Relaxed crystal structures

Sr2ZnCoO4 (P63/mmc), relaxed in r2SCAN+U:
{"group": "P6_3/mmc", "cell": {"a": 3.693, "c": 24.797}, "sites": [["Sr", "4f", "1/3", "2/3", 0.1252], ["Zn", "2a", 0, 0, 0], ["Co", "2b", 0, 0, 0.25], ["O", "4e", 0, 0, 0.0703], ["O", "4e", 0, 0, 0.1796]]}

Sr2ZnCoO4 (Pmc21), relaxed in r2SCAN+U:
{"group": "Pmc2_1", "cell": {"a": 3.342, "b": 11.37, "c": 5.787}, "sites": [["Sr", "2b", 0.5, 0.1193, 0.661], ["Zn", "2a", 0, 0.1183, 0.1727], ["O", "2b", 0.5, 0.2085, 0.2228], ["O", "2a", 0, 0.0071, 0.9179], ["Sr", "2a", 0, 0.3792, 0.2688], ["Co", "2b", 0.5, 0.381, 0.7548], ["O", "2a", 0, 0.2904, 0.7027], ["O", "2b", 0.5, 0.4925, 0.0123]]}

Sr2ZnCoO4 (P3121), relaxed in r2SCAN+U:
{"group": "P3_121", "cell": {"a": 5.683, "c": 13.069}, "sites": [["Zn", "3a", 0.3994, 0, "1/3"], ["Co", "3b", 0.4098, 0, "5/6"], ["O", "6c", 0.4059, 0.3138, 0.389], ["O", "6c", 0.4184, 0.3168, 0.8909], ["Sr", "6c", 0.3452, -0.0087, 0.5843]]}

Sr2ZnCoO4 (Pmc21), relaxed in r2SCAN+U:
{"group": "Pmc2_1", "cell": {"a": 3.548, "b": 16.517, "c": 4.024}, "sites": [["Sr", "2a", 0, 0.1691, 0], ["Sr", "2b", 0.5, 0.3287, 0.4977], ["Zn", "2a", 0, 0.4386, 0.9974], ["Co", "2b", 0.5, 0.0613, 0.483], ["O", "2a", 0, 0.3193, 0.9972], ["O", "2a", 0, 0.4426, 0.4973], ["O", "2b", 0.5, 0.057, 0.9857], ["O", "2b", 0.5, 0.1788, 0.4955]]}

SrZnO2 (Cmcm), relaxed in r2SCAN+U:
{"group": "Cmcm", "cell": {"a": 3.533, "b": 16.475, "c": 4.07}, "sites": [["Sr", "4c", 0, 0.1703, 0.25], ["Zn", "4c", 0, 0.4391, 0.25], ["O", "4c", 0, 0.3203, 0.25], ["O", "4c", 0, 0.5571, 0.25]]}

Sr2ZnCoO4 (P21/c), relaxed in r2SCAN+U:
{"group": "P2_1/c", "cell": {"a": 6.694, "b": 11.366, "c": 5.786, "beta": 90}, "sites": [["Co", "4e", 0.1248, 0.3682, 0.2093], ["Zn", "4e", 0.6252, 0.3685, 0.2096], ["Sr", "4e", 0.3758, 0.3702, 0.6961], ["Sr", "4e", 0.8743, 0.3705, 0.6971], ["O", "4e", 0.3762, 0.4587, 0.2608], ["O", "4e", 0.8737, 0.4595, 0.2592], ["O", "4e", 0.1246, 0.2569, 0.9521], ["O", "4e", 0.6254, 0.2577, 0.954]]}

Sr2ZnCoO4 (P21/m), relaxed in r2SCAN+U:
{"group": "P2_1/m", "cell": {"a": 5.79, "b": 3.34, "c": 11.374, "beta": 89.45}, "sites": [["Co", "2e", 0.2063, 0.25, 0.3704], ["Zn", "2e", 0.7094, 0.25, 0.1327], ["Sr", "2e", 0.6934, 0.75, 0.369], ["Sr", "2e", 0.1965, 0.75, 0.1294], ["O", "2e", 0.2591, 0.75, 0.4612], ["O", "2e", 0.7605, 0.75, 0.0426], ["O", "2e", 0.9533, 0.25, 0.2572], ["O", "2e", 0.45, 0.25, 0.2424]]}

SrZnO2 (Cmcm), relaxed in r2SCAN+U:
{"group": "Cmcm", "cell": {"a": 3.346, "b": 11.393, "c": 5.782}, "sites": [["Sr", "4c", 0, 0.3799, 0.25], ["Zn", "4c", 0, 0.1171, 0.25], ["O", "4a", 0, 0, 0], ["O", "4c", 0, 0.7089, 0.25]]}

Sr2ZnCoO4 (Cmc21), relaxed in r2SCAN+U:
{"group": "Cmc2_1", "cell": {"a": 5.683, "b": 11.677, "c": 7.065}, "sites": [["Zn", "4a", 0, 0.8103, 0.137], ["Co", "4a", 0, 0.6918, 0.8229], ["O", "4a", 0, 0.8573, 0.8635], ["O", "4a", 0, 0.6469, 0.0974], ["O", "8b", 0.2517, 0.9111, 0.2299], ["Sr", "4a", 0, 0.0637, 0.052], ["Sr", "4a", 0, 0.4346, 0.9069]]}

Ba2ZnCoO4 (Pmma), relaxed in r2SCAN+U:
{"group": "Pmma", "cell": {"a": 5.922, "b": 3.487, "c": 11.996}, "sites": [["Ba", "2e", 0.25, 0, 0.3714], ["Ba", "2f", 0.25, 0.5, 0.8722], ["Zn", "2e", 0.25, 0, 0.107], ["Co", "2f", 0.25, 0.5, 0.6079], ["O", "2a", 0, 0, 0], ["O", "2d", 0, 0.5, 0.5], ["O", "2e", 0.25, 0, 0.691], ["O", "2f", 0.25, 0.5, 0.191]]}

Ba2ZnCoO4 (P3121), relaxed in r2SCAN+U:
{"group": "P3_121", "cell": {"a": 5.887, "c": 13.465}, "sites": [["Zn", "3a", 0.413, 0, "1/3"], ["Co", "3b", 0.4182, 0, "5/6"], ["O", "6c", 0.4216, 0.2975, 0.3955], ["O", "6c", 0.4272, 0.3, 0.8964], ["Ba", "6c", 0.3434, -0.0051, 0.5837]]}

Sr2ZnCoO4 (Pmc21), relaxed in HSE06:
{"group": "Pmc2_1", "cell": {"a": 3.337, "b": 11.358, "c": 5.811}, "sites": [["Sr", "2b", 0.5, 0.1193, 0.661], ["Zn", "2a", 0, 0.1186, 0.1752], ["O", "2b", 0.5, 0.209, 0.2296], ["O", "2a", 0, 0.0082, 0.9191], ["Sr", "2a", 0, 0.3799, 0.2764], ["Co", "2b", 0.5, 0.3813, 0.7603], ["O", "2a", 0, 0.2912, 0.707], ["O", "2b", 0.5, 0.4918, 0.0184]]}

Sr2ZnCoO4 (P3121), relaxed in HSE06:
{"group": "P3_121", "cell": {"a": 5.682, "c": 13.09}, "sites": [["Zn", "3a", 0.4009, 0, "1/3"], ["Co", "3b", 0.4103, 0, "5/6"], ["O", "6c", 0.4056, 0.3152, 0.3886], ["O", "6c", 0.4171, 0.3164, 0.8901], ["Sr", "6c", 0.3459, -0.0082, 0.5844]]}

Sr2ZnCoO4 (P21/m), relaxed in r2SCAN+U:
{"group": "P2_1/m", "cell": {"a": 5.787, "b": 3.342, "c": 22.737, "beta": 89.98}, "sites": [["Sr", "2e", 0.1946, 0.25, 0.0652], ["Sr", "2e", 0.1979, 0.25, 0.5647], ["Sr", "2e", 0.6956, 0.25, 0.1844], ["Sr", "2e", 0.6966, 0.25, 0.6857], ["Zn", "2e", 0.2925, 0.25, 0.9345], ["Zn", "2e", 0.7924, 0.25, 0.8161], ["Co", "2e", 0.2893, 0.25, 0.4341], ["Co", "2e", 0.7896, 0.25, 0.3153], ["O", "2e", 0.0469, 0.25, 0.3711], ["O", "2e", 0.0474, 0.25, 0.8715], ["O", "2e", 0.2582, 0.25, 0.229], ["O", "2e", 0.2619, 0.25, 0.7301], ["O", "2e", 0.5466, 0.25, 0.3783], ["O", "2e", 0.5477, 0.25, 0.879], ["O", "2e", 0.7608, 0.25, 0.0207], ["O", "2e", 0.7593, 0.25, 0.5202]]}
